Relaxed surfaces of Sr2SiO4 (P21/c)

Miller indices refer to the conventional cell with roughly a = 5.7 Å, b = 7.1 Å, c = 11.0 Å, beta = 117.9°. A slab's termination, or an adsorbate's site, needn't be the most stable one. Unless it was free, the lattice is the bulk crystal's, which may come from another functional.

A (10-1) slab (48 O, 12 Si and 24 Sr atoms), relaxed in r2SCAN with the first 32 atoms held:
84
Lattice="7.0866 0 0 0 9.7629 0 0 0 32.2812" pbc="T T F"
O 5.417 1.92 13.151
O 2.292 3.678 13.212
O 4.795 6.423 13.384
O 1.67 8.182 13.446
O 1.282 0.908 14.322
O 0.026 5.786 14.543
Sr 7.077 3.196 14.58
Sr 2.414 5.865 14.639
Si 1.978 9.217 14.667
Si 5.522 5.934 14.772
Sr 5.957 9.287 14.8
Sr 3.534 2.193 14.859
O 3.569 9.366 14.896
O 4.826 4.481 15.117
O 5.213 6.97 15.993
O 1.252 8.729 16.055
O 5.835 1.711 16.227
O 1.874 3.469 16.288
O 2.261 5.958 17.164
O 3.518 1.074 17.385
Sr 3.553 8.246 17.422
Sr 1.129 1.152 17.481
Si 1.565 4.505 17.51
Si 5.108 1.222 17.614
Sr 4.672 4.575 17.642
O 7.061 4.653 17.738
Sr 0.01 7.244 17.701
O 5.804 9.532 17.959
O 5.417 2.258 18.835
O 2.292 4.016 18.897
O 4.795 6.761 19.069
O 1.67 8.52 19.13
O 0.982 8.229 7.825
O 4.433 6.105 7.877
Sr 5.643 8.17 8.291
O 6.936 5.278 8.619
O 3.434 9.088 8.73
Sr 2.093 6.203 8.778
Si 1.791 9.118 8.902
O 1.338 0.913 9.012
Si 5.349 5.403 9.012
Sr 0.023 2.922 9.328
Sr 3.613 1.776 9.416
O 4.812 3.924 9.444
O 5.24 6.446 10.314
O 1.472 8.361 10.359
O 5.819 1.365 10.573
O 2.049 3.172 10.624
O 2.23 5.682 11.496
O 3.547 0.643 11.675
Sr 3.594 7.863 11.728
Sr 1.114 0.688 11.763
Si 1.614 4.193 11.813
O 7.082 4.241 11.903
Sr 4.653 4.267 11.938
Si 5.133 0.843 11.956
Sr 0.005 6.932 11.984
O 5.85 9.177 12.335
O 1.237 1.262 19.946
Sr 7.082 3.507 20.297
Sr 2.434 6.172 20.343
Si 1.954 9.596 20.325
O 0.004 6.198 20.378
Si 5.472 6.246 20.469
Sr 5.973 9.751 20.518
O 3.54 0.034 20.606
Sr 3.493 2.576 20.553
O 4.857 4.757 20.785
O 5.038 7.267 21.657
O 1.267 9.075 21.709
O 5.615 2.079 21.922
O 1.847 3.993 21.967
O 2.274 6.516 22.837
Sr 3.473 8.663 22.865
Sr 7.064 7.517 22.953
Si 1.738 5.036 23.269
O 5.749 9.526 23.27
Si 5.296 1.321 23.379
Sr 4.993 4.236 23.503
O 3.652 1.351 23.551
O 0.151 5.162 23.663
Sr 1.444 2.269 23.99
O 2.653 4.335 24.404
O 6.105 2.21 24.457
